Relaxed structures from a DFT study of Mo at the Σ11 (113)[1-10] symmetric tilt grain boundary in fcc Cu

They can include metastable forms and reference structures, such as a clean host or a free molecule. Learned potentials proposed many of the starting structures, and made any amorphous part.

A periodic cell (Cu175Mo), relaxed in r2SCAN with the first 24 atoms held:
176
Lattice="5.0567 -8.3857 0 5.0567 8.3857 0 0 0 24.0057" pbc="T T T"
Cu 5.689 -6.271 0
Cu 1.896 -2.078 0
Cu 4.424 -2.078 0
Cu 6.953 -2.078 0
Cu 3.16 2.115 0
Cu 5.689 2.115 0
Cu 8.217 2.115 0
Cu 4.424 6.308 0
Cu 3.16 -3.997 1.195
Cu 5.689 -3.997 1.195
Cu 1.896 0.196 1.195
Cu 4.425 0.196 1.195
Cu 6.953 0.196 1.195
Cu 9.481 0.196 1.195
Cu 3.16 4.389 1.195
Cu 5.689 4.389 1.195
Cu 3.16 -3.997 22.811
Cu 5.689 -3.997 22.811
Cu 1.896 0.196 22.811
Cu 4.425 0.196 22.811
Cu 6.953 0.196 22.811
Cu 9.481 0.196 22.811
Cu 3.16 4.389 22.811
Cu 5.689 4.389 22.811
Cu 4.428 -5.913 2.202
Cu 3.163 -1.72 2.199
Cu 5.692 -1.72 2.201
Cu 8.219 -1.72 2.201
Cu 1.899 2.474 2.198
Cu 4.426 2.473 2.201
Cu 6.955 2.471 2.192
Cu 5.69 6.666 2.2
Cu 4.431 -3.618 3.323
Cu 6.958 -3.62 3.324
Cu 0.637 0.573 3.32
Cu 3.165 0.572 3.32
Cu 5.695 0.572 3.324
Cu 8.22 0.572 3.324
Cu 4.428 4.767 3.323
Cu 6.958 4.769 3.323
Cu 5.698 -5.53 4.367
Cu 1.904 -1.336 4.367
Cu 4.433 -1.334 4.368
Cu 6.961 -1.34 4.371
Cu 3.169 2.856 4.367
Cu 5.701 2.857 4.355
Cu 8.223 2.856 4.355
Cu 4.432 7.051 4.368
Cu 3.172 -3.234 5.463
Cu 5.699 -3.232 5.469
Cu 1.907 0.957 5.461
Cu 4.438 0.958 5.463
Cu 6.965 0.957 5.466
Cu 9.491 0.959 5.464
Cu 3.172 5.153 5.469
Cu 5.698 5.151 5.464
Cu 4.432 -5.143 6.509
Cu 6.967 -5.133 6.514
Cu 0.645 -0.947 6.521
Cu 3.176 -0.947 6.519
Cu 5.705 -0.946 6.527
Cu 8.229 -0.947 6.528
Cu 4.446 3.242 6.507
Cu 6.968 3.238 6.508
Cu 5.712 -7.036 7.609
Cu 1.912 -2.852 7.609
Cu 4.437 -2.843 7.617
Cu 6.969 -2.844 7.632
Cu 3.174 1.347 7.608
Cu 5.704 1.346 7.623
Cu 8.236 1.347 7.625
Cu 4.444 5.541 7.619
Cu 5.718 3.624 8.65
Cu 3.169 -4.759 8.653
Cu 5.695 -4.761 8.653
Cu 1.916 -0.578 8.661
Cu 4.434 -0.551 8.664
Cu 6.972 -0.556 8.676
Cu 9.511 -0.547 8.665
Cu 3.19 3.622 8.65
Cu 4.453 -6.661 9.8
Cu 3.17 -2.466 9.787
Cu 5.687 -2.443 9.788
Cu 8.26 -2.441 9.787
Cu 1.919 1.695 9.78
Cu 4.438 1.722 9.795
Cu 6.973 1.727 9.796
Cu 5.72 5.918 9.787
Cu 4.4 -4.393 10.79
Cu 0.656 -0.211 10.81
Cu 3.182 -0.211 10.81
Cu 5.705 -0.184 10.812
Cu 8.245 -0.182 10.812
Cu 4.495 3.986 10.781
Cu 6.976 3.992 10.798
Mo 6.978 -4.377 10.883
Cu 5.709 -6.358 12.032
Cu 1.926 -2.134 12.005
Cu 4.457 -2.129 12.004
Cu 6.978 -2.066 12.037
Cu 3.198 2.029 12.03
Cu 5.722 2.075 12.007
Cu 8.243 2.078 12.008
Cu 4.448 6.256 12
Cu 4.478 -4.403 13.19
Cu 0.656 -0.233 13.209
Cu 3.195 -0.231 13.209
Cu 5.71 -0.18 13.207
Cu 8.256 -0.181 13.206
Cu 4.43 3.982 13.184
Cu 6.983 3.989 13.19
Cu 6.982 -4.404 13.324
Cu 4.455 -6.672 14.225
Cu 3.187 -2.496 14.212
Cu 5.709 -2.469 14.219
Cu 8.251 -2.47 14.218
Cu 1.925 1.689 14.235
Cu 4.449 1.714 14.223
Cu 6.981 1.724 14.212
Cu 5.714 5.889 14.211
Cu 3.186 -4.771 15.331
Cu 1.92 -0.589 15.341
Cu 4.448 -0.58 15.339
Cu 6.978 -0.572 15.332
Cu 9.508 -0.581 15.339
Cu 5.712 3.616 15.327
Cu 5.698 -4.776 15.377
Cu 3.199 3.609 15.377
Cu 5.707 -7.061 16.393
Cu 1.916 -2.862 16.384
Cu 4.442 -2.858 16.382
Cu 6.973 -2.861 16.385
Cu 3.183 1.325 16.394
Cu 5.711 1.335 16.383
Cu 8.236 1.334 16.383
Cu 4.448 5.528 16.382
Cu 4.433 -5.153 17.494
Cu 6.97 -5.161 17.494
Cu 0.65 -0.963 17.487
Cu 3.178 -0.962 17.487
Cu 5.707 -0.958 17.482
Cu 8.234 -0.959 17.48
Cu 4.451 3.234 17.495
Cu 6.97 3.237 17.48
Cu 3.174 -3.243 18.538
Cu 5.701 -3.245 18.538
Cu 1.91 0.942 18.546
Cu 4.44 0.949 18.541
Cu 6.966 0.95 18.538
Cu 9.492 0.948 18.54
Cu 3.175 5.141 18.538
Cu 5.702 5.143 18.539
Cu 5.697 -5.538 19.64
Cu 1.907 -1.346 19.641
Cu 4.436 -1.343 19.639
Cu 6.963 -1.342 19.636
Cu 3.171 2.849 19.64
Cu 5.703 2.849 19.643
Cu 8.223 2.849 19.642
Cu 4.433 7.042 19.638
Cu 4.43 -3.625 20.683
Cu 6.959 -3.623 20.681
Cu 0.636 0.567 20.683
Cu 3.167 0.567 20.683
Cu 5.695 0.569 20.683
Cu 8.223 0.569 20.683
Cu 4.431 4.761 20.684
Cu 6.959 4.76 20.68
Cu 4.427 -5.914 21.805
Cu 3.163 -1.722 21.806
Cu 5.692 -1.722 21.805
Cu 8.22 -1.722 21.805
Cu 1.899 2.471 21.804
Cu 4.427 2.471 21.806
Cu 6.956 2.471 21.811
Cu 5.691 6.663 21.806

A slab (Cu175Mo), relaxed in r2SCAN with the first 24 atoms held:
176
Lattice="5.0567 -8.3857 0 5.0567 8.3857 0 0 0 35.59" pbc="T T F"
Cu 3.157 -3.975 16.061
Cu 5.686 -3.975 16.061
Cu 1.893 0.218 16.061
Cu 4.422 0.218 16.061
Cu 6.95 0.218 16.061
Cu 9.479 0.218 16.061
Cu 3.157 4.411 16.061
Cu 5.686 4.411 16.061
Cu 5.686 -6.247 17.254
Cu 1.893 -2.054 17.254
Cu 4.422 -2.054 17.254
Cu 6.95 -2.054 17.254
Cu 3.158 2.139 17.254
Cu 5.686 2.139 17.254
Cu 8.214 2.139 17.254
Cu 4.422 6.332 17.254
Cu 3.157 -3.977 18.452
Cu 5.686 -3.977 18.452
Cu 1.893 0.216 18.452
Cu 4.422 0.216 18.452
Cu 6.95 0.216 18.452
Cu 9.479 0.216 18.452
Cu 3.157 4.409 18.452
Cu 5.686 4.409 18.452
Cu 4.448 -4.37 6.507
Cu 6.976 -4.369 6.507
Cu 0.655 -0.177 6.507
Cu 3.183 -0.177 6.507
Cu 5.712 -0.177 6.507
Cu 8.24 -0.177 6.507
Cu 4.447 4.016 6.507
Cu 6.976 4.016 6.507
Cu 4.448 -6.657 7.433
Cu 3.183 -2.464 7.432
Cu 5.712 -2.464 7.432
Cu 8.24 -2.464 7.432
Cu 1.919 1.729 7.429
Cu 4.447 1.729 7.433
Cu 6.976 1.729 7.433
Cu 5.712 5.922 7.432
Cu 3.181 -4.776 8.559
Cu 5.71 -4.776 8.559
Cu 1.917 -0.583 8.56
Cu 4.445 -0.583 8.56
Cu 6.974 -0.583 8.559
Cu 9.502 -0.583 8.56
Cu 3.182 3.61 8.559
Cu 5.71 3.61 8.56
Cu 5.708 -7.044 9.624
Cu 1.914 -2.851 9.625
Cu 4.443 -2.851 9.624
Cu 6.971 -2.851 9.624
Cu 3.178 1.342 9.624
Cu 5.707 1.342 9.625
Cu 8.235 1.342 9.625
Cu 4.442 5.535 9.624
Cu 4.439 -5.135 10.709
Cu 6.968 -5.134 10.708
Cu 0.646 -0.941 10.71
Cu 3.175 -0.941 10.71
Cu 5.704 -0.941 10.709
Cu 8.231 -0.941 10.709
Cu 4.439 3.251 10.71
Cu 6.968 3.252 10.71
Cu 3.17 -3.224 11.782
Cu 5.699 -3.225 11.782
Cu 1.906 0.969 11.783
Cu 4.433 0.968 11.782
Cu 6.962 0.968 11.783
Cu 9.492 0.968 11.782
Cu 3.17 5.161 11.782
Cu 5.698 5.161 11.782
Cu 5.695 -5.515 12.87
Cu 1.902 -1.322 12.87
Cu 4.431 -1.322 12.87
Cu 6.959 -1.322 12.871
Cu 3.166 2.871 12.87
Cu 5.695 2.871 12.871
Cu 8.223 2.871 12.871
Cu 4.43 7.064 12.87
Cu 4.427 -3.604 13.928
Cu 6.955 -3.605 13.928
Cu 0.634 0.588 13.929
Cu 3.163 0.588 13.929
Cu 5.69 0.589 13.928
Cu 8.22 0.589 13.928
Cu 4.427 4.782 13.928
Cu 6.955 4.781 13.927
Cu 4.425 -5.892 15.045
Cu 3.161 -1.7 15.045
Cu 5.69 -1.7 15.046
Cu 8.217 -1.7 15.046
Cu 1.896 2.492 15.045
Cu 4.424 2.494 15.045
Cu 6.953 2.493 15.046
Cu 5.689 6.686 15.045
Cu 4.427 -5.893 19.462
Cu 3.159 -1.702 19.459
Cu 5.69 -1.703 19.464
Cu 8.218 -1.703 19.463
Cu 1.897 2.489 19.463
Cu 4.423 2.492 19.462
Cu 6.954 2.494 19.461
Cu 5.69 6.684 19.459
Cu 4.429 -3.603 20.588
Cu 6.957 -3.609 20.59
Cu 0.636 0.587 20.587
Cu 3.165 0.586 20.587
Cu 5.698 0.587 20.58
Cu 8.218 0.588 20.58
Cu 4.429 4.782 20.589
Cu 6.957 4.78 20.59
Cu 5.695 -5.515 21.64
Cu 1.904 -1.324 21.633
Cu 4.432 -1.325 21.636
Cu 6.961 -1.325 21.636
Cu 3.168 2.87 21.639
Cu 5.696 2.869 21.633
Cu 8.225 2.868 21.634
Cu 4.433 7.06 21.637
Cu 3.171 -3.224 22.736
Cu 5.702 -3.225 22.74
Cu 1.907 0.974 22.727
Cu 4.443 0.963 22.723
Cu 6.964 0.961 22.733
Cu 9.484 0.963 22.724
Cu 3.169 5.16 22.741
Cu 5.699 5.162 22.737
Cu 4.434 -5.131 23.796
Cu 6.967 -5.134 23.809
Cu 0.652 -0.939 23.796
Cu 3.17 -0.941 23.796
Cu 5.699 -0.941 23.805
Cu 8.235 -0.94 23.805
Cu 6.967 3.245 23.789
Cu 4.442 3.255 23.796
Cu 5.693 -7.046 24.874
Cu 1.913 -2.864 24.892
Cu 4.433 -2.837 24.891
Cu 6.97 -2.842 24.897
Cu 3.192 1.336 24.873
Cu 5.709 1.341 24.887
Cu 8.23 1.342 24.887
Cu 4.449 5.552 24.893
Cu 3.174 -4.768 25.962
Cu 5.691 -4.74 25.964
Cu 1.917 -0.594 25.969
Cu 4.44 -0.572 25.979
Cu 6.974 -0.571 25.965
Cu 9.507 -0.57 25.981
Cu 3.196 3.644 25.963
Cu 5.715 3.615 25.962
Cu 6.977 1.683 27.033
Cu 4.421 -6.701 27.061
Cu 3.187 -2.51 27.053
Cu 5.714 -2.493 27.055
Cu 8.236 -2.493 27.055
Mo 1.919 1.718 27.131
Cu 4.477 1.684 27.061
Cu 5.707 5.875 27.052
Cu 4.44 -4.406 28.162
Cu 6.977 -4.339 28.237
Cu 0.646 -0.231 28.219
Cu 3.194 -0.231 28.217
Cu 5.717 -0.203 28.172
Cu 8.239 -0.202 28.174
Cu 4.458 3.977 28.16
Cu 6.978 3.984 28.163
Cu 1.92 -2.142 29.113
Cu 4.467 -2.142 29.124
Cu 6.977 -2.055 29.133
Cu 5.742 2.076 29.107
Cu 8.216 2.077 29.108
Cu 4.43 6.241 29.122
Cu 5.693 -6.282 29.217
Cu 3.206 2.105 29.217

A slab (Cu175Mo, net moment 2.3 μB), relaxed in r2SCAN with the first 24 atoms held:
176
Lattice="5.0567 -8.3857 0 5.0567 8.3857 0 0 0 35.59" pbc="T T F"
Cu 3.157 -3.975 16.061
Cu 5.686 -3.975 16.061
Cu 1.893 0.218 16.061
Cu 4.422 0.218 16.061
Cu 6.95 0.218 16.061
Cu 9.479 0.218 16.061
Cu 3.157 4.411 16.061
Cu 5.686 4.411 16.061
Cu 5.686 -6.247 17.254
Cu 1.893 -2.054 17.254
Cu 4.422 -2.054 17.254
Cu 6.95 -2.054 17.254
Cu 3.158 2.139 17.254
Cu 5.686 2.139 17.254
Cu 8.214 2.139 17.254
Cu 4.422 6.332 17.254
Cu 3.157 -3.977 18.452
Cu 5.686 -3.977 18.452
Cu 1.893 0.216 18.452
Cu 4.422 0.216 18.452
Cu 6.95 0.216 18.452
Cu 9.479 0.216 18.452
Cu 3.157 4.409 18.452
Cu 5.686 4.409 18.452
Cu 4.448 -4.371 6.507
Cu 6.976 -4.371 6.507
Cu 0.655 -0.178 6.507
Cu 3.184 -0.178 6.507
Cu 5.712 -0.178 6.507
Cu 8.241 -0.178 6.507
Cu 4.448 4.015 6.507
Cu 6.976 4.015 6.507
Cu 4.448 -6.658 7.431
Cu 3.184 -2.465 7.431
Cu 5.713 -2.465 7.432
Cu 8.24 -2.465 7.432
Cu 1.92 1.728 7.432
Cu 4.448 1.728 7.432
Cu 6.976 1.728 7.432
Cu 5.712 5.921 7.431
Cu 3.182 -4.777 8.56
Cu 5.71 -4.777 8.56
Cu 1.918 -0.584 8.56
Cu 4.446 -0.584 8.56
Cu 6.974 -0.584 8.56
Cu 9.503 -0.584 8.56
Cu 3.182 3.609 8.56
Cu 5.71 3.609 8.56
Cu 5.707 -7.045 9.624
Cu 1.915 -2.852 9.624
Cu 4.443 -2.852 9.624
Cu 6.971 -2.852 9.625
Cu 3.179 1.341 9.624
Cu 5.707 1.341 9.624
Cu 8.236 1.341 9.624
Cu 4.443 5.534 9.624
Cu 4.439 -5.135 10.71
Cu 6.968 -5.135 10.709
Cu 0.647 -0.942 10.709
Cu 3.175 -0.942 10.709
Cu 5.704 -0.942 10.71
Cu 8.232 -0.942 10.71
Cu 4.439 3.251 10.71
Cu 6.968 3.251 10.71
Cu 3.171 -3.225 11.782
Cu 5.698 -3.225 11.783
Cu 1.906 0.968 11.781
Cu 4.434 0.968 11.783
Cu 6.963 0.968 11.782
Cu 9.491 0.968 11.783
Cu 3.171 5.161 11.782
Cu 5.699 5.161 11.782
Cu 5.695 -5.515 12.87
Cu 1.902 -1.323 12.87
Cu 4.431 -1.323 12.871
Cu 6.959 -1.322 12.871
Cu 3.166 2.871 12.871
Cu 5.695 2.87 12.871
Cu 8.223 2.87 12.871
Cu 4.431 7.063 12.871
Cu 4.427 -3.605 13.929
Cu 6.955 -3.605 13.928
Cu 0.635 0.588 13.928
Cu 3.162 0.588 13.928
Cu 5.691 0.588 13.929
Cu 8.219 0.588 13.929
Cu 4.427 4.781 13.929
Cu 6.955 4.781 13.927
Cu 4.425 -5.893 15.046
Cu 3.16 -1.7 15.046
Cu 5.689 -1.7 15.046
Cu 8.218 -1.7 15.046
Cu 1.897 2.493 15.047
Cu 4.425 2.493 15.046
Cu 6.953 2.493 15.047
Cu 5.69 6.686 15.045
Cu 4.425 -5.894 19.463
Cu 3.16 -1.701 19.46
Cu 5.689 -1.701 19.46
Cu 8.218 -1.701 19.46
Cu 1.896 2.493 19.46
Cu 4.424 2.491 19.463
Cu 6.953 2.491 19.458
Cu 5.689 6.684 19.461
Cu 4.43 -3.604 20.586
Cu 6.957 -3.605 20.586
Cu 0.637 0.589 20.587
Cu 3.164 0.589 20.587
Cu 5.693 0.588 20.587
Cu 8.221 0.589 20.587
Cu 4.428 4.78 20.587
Cu 6.957 4.782 20.588
Cu 5.697 -5.515 21.637
Cu 1.903 -1.323 21.636
Cu 4.432 -1.321 21.631
Cu 6.96 -1.324 21.633
Cu 3.166 2.871 21.637
Cu 5.697 2.87 21.633
Cu 8.224 2.87 21.632
Cu 4.431 7.064 21.631
Cu 3.173 -3.227 22.731
Cu 5.699 -3.225 22.733
Cu 1.907 0.97 22.735
Cu 4.436 0.969 22.735
Cu 6.964 0.966 22.733
Cu 9.492 0.968 22.733
Cu 3.171 5.163 22.734
Cu 5.697 5.16 22.732
Cu 4.442 -5.133 23.799
Cu 6.967 -5.123 23.805
Cu 0.645 -0.94 23.793
Cu 3.176 -0.941 23.791
Cu 5.704 -0.942 23.798
Cu 8.231 -0.941 23.798
Cu 4.436 3.251 23.8
Cu 6.967 3.25 23.793
Cu 5.712 -7.034 24.886
Cu 1.913 -2.855 24.877
Cu 4.441 -2.851 24.885
Cu 6.971 -2.848 24.89
Cu 5.706 1.345 24.886
Cu 8.236 1.346 24.887
Cu 3.172 1.351 24.885
Cu 4.443 5.534 24.886
Cu 1.916 -0.578 25.949
Cu 4.433 -0.559 25.949
Cu 9.513 -0.558 25.949
Cu 3.179 -4.765 25.958
Cu 5.712 -4.758 25.995
Cu 6.973 -0.561 25.962
Cu 3.178 3.625 25.993
Cu 5.712 3.619 25.958
Cu 4.453 -6.692 27.038
Cu 3.178 -2.503 27.033
Cu 5.699 -2.46 27.025
Cu 8.248 -2.46 27.026
Cu 4.439 1.692 27.036
Cu 6.975 1.703 27.036
Cu 5.714 5.882 27.033
Cu 1.918 1.681 27.051
Cu 0.659 -0.228 28.148
Cu 3.178 -0.228 28.146
Cu 5.689 -0.164 28.148
Cu 8.263 -0.164 28.149
Cu 4.404 -4.411 28.174
Cu 4.495 3.976 28.174
Cu 6.978 3.997 28.156
Mo 6.977 -4.336 28.342
Cu 1.919 -2.118 29.097
Cu 4.479 -2.127 29.096
Cu 3.223 2.014 29.15
Cu 5.729 2.086 29.105
Cu 8.225 2.086 29.107
Cu 4.414 6.257 29.096
Cu 5.675 -6.372 29.15
Cu 6.975 -1.948 29.163

A slab (Cu175Mo, net moment 3.8 μB), relaxed in r2SCAN with the first 24 atoms held:
176
Lattice="5.0567 -8.3857 0 5.0567 8.3857 0 0 0 35.59" pbc="T T F"
Cu 3.157 -3.975 16.061
Cu 5.686 -3.975 16.061
Cu 1.893 0.218 16.061
Cu 4.422 0.218 16.061
Cu 6.95 0.218 16.061
Cu 9.479 0.218 16.061
Cu 3.157 4.411 16.061
Cu 5.686 4.411 16.061
Cu 5.686 -6.247 17.254
Cu 1.893 -2.054 17.254
Cu 4.422 -2.054 17.254
Cu 6.95 -2.054 17.254
Cu 3.158 2.139 17.254
Cu 5.686 2.139 17.254
Cu 8.214 2.139 17.254
Cu 4.422 6.332 17.254
Cu 3.157 -3.977 18.452
Cu 5.686 -3.977 18.452
Cu 1.893 0.216 18.452
Cu 4.422 0.216 18.452
Cu 6.95 0.216 18.452
Cu 9.479 0.216 18.452
Cu 3.157 4.409 18.452
Cu 5.686 4.409 18.452
Cu 4.448 -4.37 6.507
Cu 6.976 -4.37 6.507
Cu 0.655 -0.177 6.507
Cu 3.184 -0.177 6.507
Cu 5.712 -0.177 6.507
Cu 8.24 -0.177 6.507
Cu 4.448 4.016 6.507
Cu 6.977 4.016 6.507
Cu 4.448 -6.657 7.432
Cu 3.184 -2.464 7.431
Cu 5.712 -2.464 7.432
Cu 8.241 -2.464 7.431
Cu 1.92 1.729 7.432
Cu 4.448 1.729 7.432
Cu 6.976 1.729 7.432
Cu 5.712 5.921 7.432
Cu 3.182 -4.776 8.56
Cu 5.71 -4.776 8.56
Cu 1.918 -0.583 8.56
Cu 4.446 -0.583 8.56
Cu 6.974 -0.583 8.56
Cu 9.503 -0.583 8.56
Cu 3.182 3.61 8.56
Cu 5.71 3.61 8.56
Cu 5.707 -7.044 9.624
Cu 1.915 -2.851 9.624
Cu 4.443 -2.851 9.624
Cu 6.972 -2.851 9.624
Cu 3.179 1.342 9.624
Cu 5.707 1.342 9.624
Cu 8.236 1.342 9.624
Cu 4.443 5.535 9.624
Cu 4.439 -5.134 10.71
Cu 6.968 -5.134 10.71
Cu 0.647 -0.942 10.71
Cu 3.175 -0.941 10.71
Cu 5.704 -0.942 10.71
Cu 8.232 -0.941 10.71
Cu 4.439 3.251 10.709
Cu 6.968 3.251 10.709
Cu 3.17 -3.224 11.782
Cu 5.699 -3.225 11.782
Cu 1.906 0.968 11.782
Cu 4.434 0.968 11.782
Cu 6.963 0.968 11.782
Cu 9.491 0.968 11.782
Cu 3.17 5.161 11.782
Cu 5.699 5.161 11.782
Cu 5.695 -5.515 12.87
Cu 1.902 -1.322 12.871
Cu 4.431 -1.322 12.87
Cu 6.959 -1.322 12.87
Cu 3.166 2.871 12.871
Cu 5.695 2.871 12.87
Cu 8.223 2.871 12.871
Cu 4.43 7.063 12.871
Cu 4.427 -3.605 13.928
Cu 6.955 -3.605 13.928
Cu 0.634 0.588 13.928
Cu 3.163 0.588 13.928
Cu 5.691 0.588 13.928
Cu 8.219 0.588 13.928
Cu 4.427 4.781 13.928
Cu 6.955 4.781 13.928
Cu 4.425 -5.893 15.046
Cu 3.161 -1.7 15.046
Cu 5.689 -1.7 15.046
Cu 8.217 -1.7 15.046
Cu 1.897 2.493 15.046
Cu 4.425 2.493 15.046
Cu 6.953 2.493 15.046
Cu 5.689 6.686 15.046
Cu 4.425 -5.894 19.461
Cu 3.161 -1.701 19.461
Cu 5.69 -1.702 19.46
Cu 8.218 -1.702 19.461
Cu 1.897 2.491 19.461
Cu 4.425 2.491 19.462
Cu 6.954 2.491 19.462
Cu 5.689 6.684 19.461
Cu 4.43 -3.605 20.587
Cu 6.957 -3.605 20.587
Cu 0.637 0.588 20.588
Cu 3.164 0.588 20.587
Cu 5.693 0.587 20.584
Cu 8.223 0.587 20.587
Cu 4.428 4.78 20.587
Cu 6.958 4.78 20.587
Cu 5.696 -5.517 21.637
Cu 1.904 -1.324 21.634
Cu 4.433 -1.325 21.634
Cu 6.96 -1.325 21.634
Cu 3.165 2.869 21.637
Cu 5.696 2.868 21.633
Cu 8.227 2.869 21.637
Cu 4.432 7.061 21.634
Cu 3.173 -3.227 22.734
Cu 5.7 -3.227 22.736
Cu 1.907 0.967 22.737
Cu 4.436 0.967 22.73
Cu 6.963 0.967 22.729
Cu 9.492 0.967 22.736
Cu 3.169 5.159 22.734
Cu 5.7 5.158 22.732
Cu 4.441 -5.133 23.806
Cu 6.966 -5.133 23.806
Cu 0.647 -0.942 23.795
Cu 3.181 -0.942 23.796
Cu 5.704 -0.943 23.8
Cu 8.226 -0.941 23.796
Cu 4.439 3.251 23.796
Cu 6.968 3.25 23.796
Cu 5.708 -7.038 24.889
Cu 1.919 -2.852 24.881
Cu 4.447 -2.85 24.893
Cu 6.969 -2.849 24.893
Cu 3.181 1.344 24.885
Cu 5.708 1.337 24.878
Cu 8.234 1.345 24.886
Cu 4.44 5.534 24.882
Cu 1.928 -0.568 25.946
Cu 9.496 -0.568 25.947
Cu 3.185 -4.759 25.967
Cu 5.711 -4.762 25.983
Cu 4.448 -0.569 25.973
Cu 6.976 -0.568 25.973
Cu 3.181 3.625 25.967
Cu 5.711 3.619 25.953
Cu 4.45 -6.683 27.049
Cu 3.185 -2.481 27.034
Cu 5.713 -2.493 27.045
Cu 8.242 -2.481 27.035
Cu 1.919 1.703 27.047
Cu 4.453 1.702 27.022
Cu 6.973 1.702 27.023
Cu 5.714 5.884 27.012
Cu 0.658 -0.236 28.094
Cu 4.458 4.031 28.149
Cu 6.97 4.03 28.148
Cu 4.448 -4.378 28.185
Cu 6.98 -4.377 28.185
Cu 3.176 -0.158 28.191
Cu 5.714 -0.175 28.166
Cu 8.253 -0.159 28.191
Cu 1.92 -2.083 29.088
Cu 4.448 -2.081 29.09
Cu 6.982 -2.081 29.09
Cu 3.26 2.14 29.101
Cu 5.713 2.117 29.085
Cu 8.167 2.138 29.102
Cu 4.453 6.304 29.088
Mo 5.715 -6.398 29.378
